Relaxed surfaces of Cu2SiSe2Te (Cc)

Miller indices refer to the conventional cell with roughly a = 6.8 Å, b = 11.9 Å, c = 6.8 Å, beta = 108.1°. A slab's termination, or an adsorbate's site, needn't be the most stable one. Unless it was free, the lattice is the bulk crystal's, which may come from another functional.

A (110) slab (16 Cu, 16 Se, 8 Si and 8 Te atoms), relaxed in r2SCAN+rVV10 with the first 16 atoms held:
48
Lattice="6.8878 0 0 -2.1706 13.5653 0 0 0 25.6037" pbc="T T F"
Cu 4.585 5.712 11.155
Cu 3.5 12.494 11.155
Se 5.776 3.628 11.293
Se 4.691 10.411 11.293
Cu 1.201 3.93 11.842
Cu 0.115 10.713 11.842
Se 2.332 1.859 12.248
Se 1.247 8.642 12.248
Cu 4.644 2.153 12.802
Cu 3.559 8.936 12.802
Se 5.79 0.096 13.242
Se 4.704 6.879 13.242
Cu 1.141 0.602 13.915
Cu 0.056 7.384 13.915
Te 1.318 5.169 14.103
Te 0.233 11.951 14.103
Se -1.189 10.164 7.366
Se -0.211 3.88 7.484
Cu -1.582 12.252 8.02
Te 3.435 2.089 8.355
Te 2.355 8.845 8.413
Cu 1.748 3.955 8.749
Cu 0.648 10.779 8.709
Si 5.777 2.818 9.162
Te -1.076 7.001 9.33
Si 4.724 9.31 9.284
Te -0.007 0.446 9.534
Si 2.417 0.759 10.277
Si 1.246 7.484 10.282
Se 2.342 5.478 10.4
Se 1.254 12.26 10.382
Si 3.684 5.758 14.949
Si 2.623 12.505 14.907
Te 4.838 3.478 14.994
Te 3.709 10.192 15.018
Si -0.812 10.523 16.016
Se 1.212 1.758 16.057
Si 0.262 3.893 16.09
Se 0.108 8.445 16.123
Cu 3.507 1.82 16.236
Cu 2.417 8.492 16.255
Se 3.504 6.582 17.025
Se 2.632 13.563 16.955
Cu -1.04 6.595 17.069
Cu -1.781 13.469 17.175
Cu 0.729 12.508 17.573
Se 0.21 4.873 18.024
Se -1.161 11.412 18.093

A (010) slab (8 Cu, 8 Se, 4 Si and 4 Te atoms), relaxed in r2SCAN+rVV10:
24
Lattice="6.8018 0 0 2.198 6.5277 0 0 0 24.1856" pbc="T T F"
Te 8.095 5.686 6.802
Se 3.453 2.456 6.985
Si 1.588 3.432 7.719
Cu 3.87 0.273 7.772
Cu 4.622 3.278 8.934
Se 6.873 2.386 9.012
Cu 2.234 6.469 9.069
Se 4.552 5.674 9.185
Te 3.425 2.34 11.038
Si 5.757 6.284 11.008
Cu 7.805 3.285 11.054
Se 7.95 5.687 11.09
Cu 6.706 0.021 13.132
Se 6.851 2.424 13.096
Te 4.524 5.604 13.147
Si 4.658 3.02 13.178
Se 3.453 2.41 15.001
Cu 1.135 3.205 15.117
Se 7.972 5.65 15.174
Cu 3.523 0.015 15.251
Cu 4.969 3.537 16.414
Si 0.489 0.168 16.466
Se 4.552 5.72 17.201
Te 6.996 2.422 17.384

A (110) slab (8 Cu, 8 Se, 4 Si and 4 Te atoms), relaxed in r2SCAN+rVV10 with the first 10 atoms held:
24
Lattice="6.8689 0 0 1.0883 6.8013 0 0 0 25.1634" pbc="T T F"
Cu 5.455 3.771 10.715
Se 0.831 4.617 10.853
Cu 6.679 0.147 11.402
Se 2.034 0.937 11.808
Cu 2.109 3.267 12.362
Se 4.321 4.073 12.802
Cu 4.176 6.364 13.475
Te 5.475 0.459 13.663
Si 5.323 2.907 14.482
Te 0.931 3.575 14.637
Se 7.64 5.552 7.151
Te 2.03 2.091 7.967
Cu 6.801 0.726 8.363
Si 1.829 4.544 8.782
Te 4.327 5.188 8.894
Si 3.171 0.758 9.807
Se 5.331 1.518 10.004
Si 7.749 5.971 15.613
Se 3.115 6.575 15.666
Cu 2.335 2.032 15.942
Se 4.334 3.052 16.59
Cu 4.792 5.46 16.823
Cu 5.072 1 17.184
Se 6.918 5.766 17.744

A (13-3) slab (24 Cu, 24 Se, 12 Si and 12 Te atoms), relaxed in r2SCAN+rVV10 with the first 24 atoms held:
72
Lattice="11.8199 0 0 -3.8961 11.2748 0 0 0 24.4793" pbc="T T F"
Cu 0.793 6.149 11.107
Cu 8.732 0.624 11.187
Cu 4.544 0.693 11.21
Se 2.734 4.749 11.187
Se -1.205 4.815 11.204
Te 6.62 4.767 11.245
Cu 4.551 6.309 11.194
Se -1.193 10.437 11.193
Se 6.741 10.45 11.232
Si 0.769 0.349 11.272
Te 2.733 10.447 11.276
Si 8.784 6.145 11.384
Cu 6.741 8.949 13.095
Se 4.766 1.975 13.22
Se 8.652 1.963 13.181
Cu 2.861 3.424 13.175
Cu 10.493 3.493 13.198
Se 8.682 7.549 13.176
Te 0.749 7.567 13.234
Se 4.744 7.615 13.192
Cu -1.32 9.109 13.183
Te 0.758 1.972 13.264
Si 6.717 3.149 13.26
Si 2.913 8.946 13.373
Se -1.114 10.08 6.735
Se -1.199 4.866 6.937
Se 6.792 4.753 7.006
Se 6.873 10.594 7.036
Te 2.745 4.621 7.122
Te 2.696 10.485 7.362
Cu 1.177 0.078 7.75
Cu 4.049 0.279 7.897
Cu 4.867 5.764 7.904
Cu 0.693 5.852 7.931
Si 8.711 5.369 7.979
Si 5.043 11.232 8.15
Cu 6.717 3.475 9.023
Cu 10.337 3.769 9.049
Cu -1.156 9.451 8.996
Cu 6.394 9.39 9.062
Se 8.688 1.961 9.191
Se 4.697 7.686 9.246
Te 0.698 2.025 9.275
Se 4.706 2.061 9.261
Si 2.868 3.449 9.299
Te 8.63 7.603 9.269
Se 0.697 7.738 9.298
Si 2.693 8.811 9.263
Se 2.718 4.791 15.147
Se -0.986 10.564 15.125
Se -1.229 4.921 15.171
Cu 4.543 6.357 15.248
Se 2.825 10.261 15.215
Te 6.721 10.341 15.232
Cu 8.301 0.813 15.294
Te 6.644 4.68 15.272
Si 0.967 0.468 15.363
Cu 4.977 0.846 15.356
Si 0.795 6.044 15.356
Cu 8.655 6.51 15.385
Cu 10.582 2.914 16.387
Si 6.695 2.39 16.477
Si 7.042 8.144 16.472
Cu 3.151 8.298 16.541
Cu -1.082 8.716 16.53
Cu 2.757 2.918 16.553
Se 0.739 1.799 17.142
Se 8.694 1.892 17.38
Te 0.932 7.41 17.413
Se 5.136 7.371 17.356
Se 8.925 7.607 17.51
Te 4.672 1.789 17.726

A (11-2) slab (16 Cu, 16 Se, 8 Si and 8 Te atoms), relaxed in r2SCAN+rVV10 with the first 18 atoms held:
48
Lattice="6.8689 0 0 1.222 11.8663 0 0 0 27.0422" pbc="T T F"
Si 5.725 1.658 11.478
Se 5.665 6.425 11.486
Cu 4.593 8.538 11.829
Te 3.248 1.314 12.072
Cu 2.07 3.58 12.445
Te 2.206 8.094 12.63
Cu 7.87 10.348 12.996
Se 6.727 2.922 13.087
Cu 5.593 5.006 13.41
Se 5.647 9.728 13.632
Si 4.478 11.61 14.126
Se 3.348 4.626 14.179
Si 2.357 6.593 14.729
Se 2.298 11.36 14.737
Cu 6.872 1.607 15.08
Te 6.749 6.249 15.323
Cu 5.571 8.515 15.696
Te 4.485 1.163 15.881
Se 6.834 11.654 6.843
Se 4.67 6.901 7.528
Se 2.24 1.29 7.939
Si 4.462 1.035 8.183
Te 1.063 8.273 8.754
Si 3.607 8.186 8.918
Cu 6.713 10.753 9.047
Cu 1.26 2.993 9.216
Te 5.564 3.084 9.329
Cu 4.224 5.864 9.609
Se 4.527 9.975 9.894
Cu 2.065 0.239 10.078
Se 2.181 4.85 10.379
Si 0.945 6.745 10.828
Se 7.962 11.564 10.932
Cu 3.352 3.436 16.337
Se 3.318 7.977 16.268
Cu 2.285 10.167 16.806
Se 1.071 2.838 16.857
Se 6.846 9.698 17.282
Si 6.81 4.757 17.463
Cu 2.822 6.465 17.949
Se 4.558 4.695 17.99
Si 5.666 11.528 18.059
Cu 0.673 1.117 18.387
Cu 7.434 7.93 18.579
Cu 4.913 2.637 18.816
Te 3.4 11.014 18.892
Te 1.047 5.737 19.513
Se 5.608 0.698 19.709
